Relaxed surfaces of NbCr4C3 (R-3m)

Miller indices refer to the conventional cell with roughly a = 3.0 Å, c = 34.0 Å. A slab's termination, or an adsorbate's site, needn't be the most stable one. Unless it was free, the lattice is the bulk crystal's, which may come from another functional.

A (01-18) slab (30 C, 40 Cr and 10 Nb atoms), relaxed in r2SCAN:
80
Lattice="3.0076 0 0 0 26.6653 0 0 0 24.1687" pbc="T T F"
C 0 0.308 7.523
C 0 13.64 7.523
Cr 1.504 1.597 7.638
C 0 10.414 7.57
Cr 1.504 14.93 7.638
C 0 23.747 7.57
C 1.504 5.312 7.734
Nb 1.504 12.04 7.655
C 1.504 18.645 7.734
Nb 1.504 25.372 7.655
Cr 0 6.635 7.752
Cr 0 19.967 7.752
Cr 1.504 9.172 7.914
Cr 1.504 22.505 7.914
Cr 0 3.999 7.992
Cr 0 17.332 7.992
Cr 0 0.231 9.64
Cr 0 13.564 9.64
Cr 1.504 5.27 9.793
C 1.504 12.287 9.789
Cr 1.504 18.603 9.793
C 1.504 25.62 9.789
C 0 3.934 9.934
C 1.504 8.999 9.85
Nb 0 10.648 9.851
C 0 17.267 9.934
C 1.504 22.331 9.85
Nb 0 23.98 9.851
Cr 1.504 2.581 10.071
Cr 0 7.707 10.086
Cr 1.504 15.913 10.071
Cr 0 21.039 10.086
Cr 1.504 12.17 11.801
Cr 1.504 25.502 11.801
Cr 0 3.928 11.936
Cr 0 17.261 11.936
C 1.504 2.595 12.084
C 0 7.611 12.102
Nb 1.504 9.262 12.084
C 0 10.913 12.066
C 1.504 15.928 12.084
C 0 20.943 12.102
Nb 1.504 22.594 12.084
C 0 24.246 12.066
Cr 0 1.263 12.233
Cr 0 14.596 12.233
Cr 1.504 6.354 12.368
Cr 1.504 19.686 12.368
Cr 1.504 2.61 14.098
Cr 0 10.817 14.083
Cr 1.504 15.943 14.098
Cr 0 24.15 14.083
C 0 1.257 14.235
C 0 14.59 14.235
Nb 0 7.876 14.318
C 1.504 9.525 14.319
Nb 0 21.209 14.318
C 1.504 22.857 14.319
C 1.504 6.236 14.379
Cr 1.504 13.253 14.376
C 1.504 19.569 14.379
Cr 1.504 26.586 14.376
Cr 0 4.96 14.529
Cr 0 18.293 14.529
Cr 0 1.191 16.177
Cr 0 14.524 16.177
Cr 1.504 9.351 16.255
Cr 1.504 22.684 16.255
Cr 0 11.889 16.417
C 1.504 13.211 16.435
Cr 0 25.222 16.417
C 1.504 26.544 16.435
Cr 1.504 3.594 16.53
Nb 1.504 6.484 16.514
Cr 1.504 16.927 16.53
Nb 1.504 19.817 16.514
C 0 4.883 16.646
C 0 8.109 16.598
C 0 18.216 16.646
C 0 21.442 16.598

A (0 1 -1 11) slab (36 C, 48 Cr and 12 Nb atoms), relaxed in r2SCAN:
96
Lattice="3.0076 0 0 0 29.7138 0 0 0 27.2358" pbc="T T F"
C 1.504 28.238 7.311
Cr 0 26.98 7.419
Nb 0 0.106 7.689
C 1.504 1.703 7.817
Cr 0 2.943 8.137
C 1.504 21.348 8.675
Cr 1.504 5.252 8.821
C 0 6.59 8.753
Cr 0 20.024 8.752
Cr 0 22.658 8.902
Cr 1.504 7.895 8.955
C 1.504 11.661 9.284
C 0 26.379 9.307
Cr 0 10.384 9.456
Cr 1.504 25.074 9.461
Nb 0 13.259 9.587
Nb 1.504 28.039 9.606
C 1.504 14.866 9.657
C 0 29.679 9.819
Cr 1.504 1.26 9.891
Cr 0 16.144 9.899
Cr 0 3.54 10.665
C 1.504 4.898 10.732
Cr 1.504 18.324 10.724
C 0 19.667 10.69
Cr 1.504 21.014 10.71
Cr 0 6.239 10.782
Cr 1.504 8.642 11.408
C 0 9.952 11.351
Cr 0 23.369 11.433
C 1.504 24.684 11.393
Nb 1.504 11.584 11.576
Nb 0 26.326 11.606
C 0 13.219 11.735
Cr 1.504 14.514 11.739
C 1.504 27.967 11.84
Cr 0 29.257 11.781
Cr 1.504 1.895 12.591
Cr 0 16.72 12.589
C 0 3.239 12.665
Cr 1.504 4.587 12.714
C 1.504 18.075 12.675
Cr 0 19.428 12.694
Cr 0 6.966 13.438
C 1.504 8.253 13.386
C 0 22.989 13.415
Cr 1.504 21.704 13.517
Nb 0 9.891 13.601
Nb 1.504 24.635 13.627
Cr 0 12.822 13.711
C 1.504 11.537 13.813
C 0 26.273 13.841
Cr 1.504 27.56 13.789
Cr 0 0.223 14.514
Cr 1.504 15.098 14.533
C 1.504 1.572 14.563
Cr 0 2.915 14.637
C 0 16.451 14.553
Cr 1.504 17.805 14.639
Cr 1.504 5.269 15.446
C 0 6.559 15.387
Cr 0 20.011 15.488
C 1.504 21.307 15.493
Nb 1.504 8.2 15.621
Nb 0 22.942 15.651
C 0 9.842 15.835
Cr 1.504 11.157 15.794
Cr 0 25.885 15.819
C 1.504 24.574 15.877
Cr 1.504 28.286 16.447
Cr 0 13.513 16.518
C 1.504 14.859 16.537
Cr 0 16.202 16.503
C 0 29.626 16.496
Cr 1.504 1.271 16.562
Cr 0 3.552 17.335
Cr 1.504 18.382 17.328
C 1.504 4.847 17.408
Nb 0 6.487 17.621
C 0 19.66 17.57
Nb 1.504 21.268 17.64
Cr 0 9.452 17.766
Cr 1.504 24.142 17.772
C 1.504 8.146 17.92
C 0 22.865 17.943
Cr 1.504 11.868 18.325
Cr 0 26.63 18.275
Cr 0 29.273 18.407
Cr 1.504 14.502 18.475
C 1.504 27.936 18.476
C 0 13.178 18.552
Cr 1.504 1.869 19.09
C 0 3.109 19.41
Nb 1.504 4.706 19.538
Cr 1.504 7.545 19.808
C 0 6.288 19.916

A (01-15) slab (30 C, 40 Cr and 10 Nb atoms), relaxed in r2SCAN:
80
Lattice="3.0076 0 0 0 24.3607 0 0 0 28.504" pbc="T T F"
Cr 1.504 2.02 7.805
C 0 0.762 7.874
Nb 1.504 23.549 8.283
C 0 21.942 8.478
Cr 1.504 20.779 9.034
Cr 1.504 5.982 9.25
Cr 0 18.259 9.295
C 0 4.71 9.46
C 1.504 16.952 9.498
Cr 1.504 3.473 9.936
Cr 0 1.032 9.982
Cr 1.504 13.281 10.025
Cr 0 15.705 9.976
C 0 11.996 10.129
C 1.504 24.161 10.339
Nb 1.504 10.434 10.532
C 0 8.818 10.691
Nb 0 22.561 10.688
C 1.504 20.938 10.971
Cr 1.504 7.638 11.209
Cr 0 19.701 11.422
Cr 0 5.065 11.503
Cr 1.504 17.264 11.535
C 1.504 3.765 11.867
C 0 15.971 11.901
Cr 0 12.277 12.226
Cr 1.504 0.034 12.347
Cr 0 2.495 12.271
Cr 1.504 14.662 12.265
C 1.504 11.044 12.592
C 0 23.2 12.827
Nb 0 9.43 12.922
Nb 1.504 21.576 13.124
C 1.504 7.811 13.198
C 0 19.958 13.431
Cr 0 6.619 13.674
Cr 1.504 4.126 13.859
Cr 0 16.309 13.874
Cr 1.504 18.769 13.908
C 0 2.84 14.242
C 1.504 15.02 14.246
Cr 1.504 1.555 14.625
Cr 1.504 11.272 14.584
Cr 0 13.731 14.618
Cr 0 23.422 14.817
C 0 10.082 15.061
C 1.504 22.229 15.294
Nb 1.504 8.464 15.367
Nb 0 20.61 15.57
C 0 6.84 15.664
C 1.504 18.996 15.9
Cr 1.504 5.645 16.143
Cr 0 3.187 16.212
Cr 1.504 15.378 16.228
Cr 0 17.763 16.266
C 1.504 1.916 16.617
C 0 14.069 16.591
Cr 0 0.618 16.983
Cr 1.504 12.776 16.958
Cr 0 10.339 17.07
Cr 1.504 22.402 17.283
C 1.504 9.102 17.521
Nb 0 7.479 17.803
C 0 21.222 17.8
Nb 1.504 19.606 17.959
C 1.504 5.879 18.151
C 0 18.044 18.363
Cr 1.504 2.213 18.547
Cr 0 4.647 18.508
Cr 0 14.335 18.516
Cr 1.504 16.759 18.467
C 0 0.978 19.028
C 1.504 13.088 18.995
Cr 0 11.78 19.197
Cr 1.504 24.067 19.239
Cr 1.504 9.26 19.458
C 0 8.097 20.014
Nb 1.504 6.489 20.207
C 0 4.915 20.615
Cr 1.504 3.657 20.683
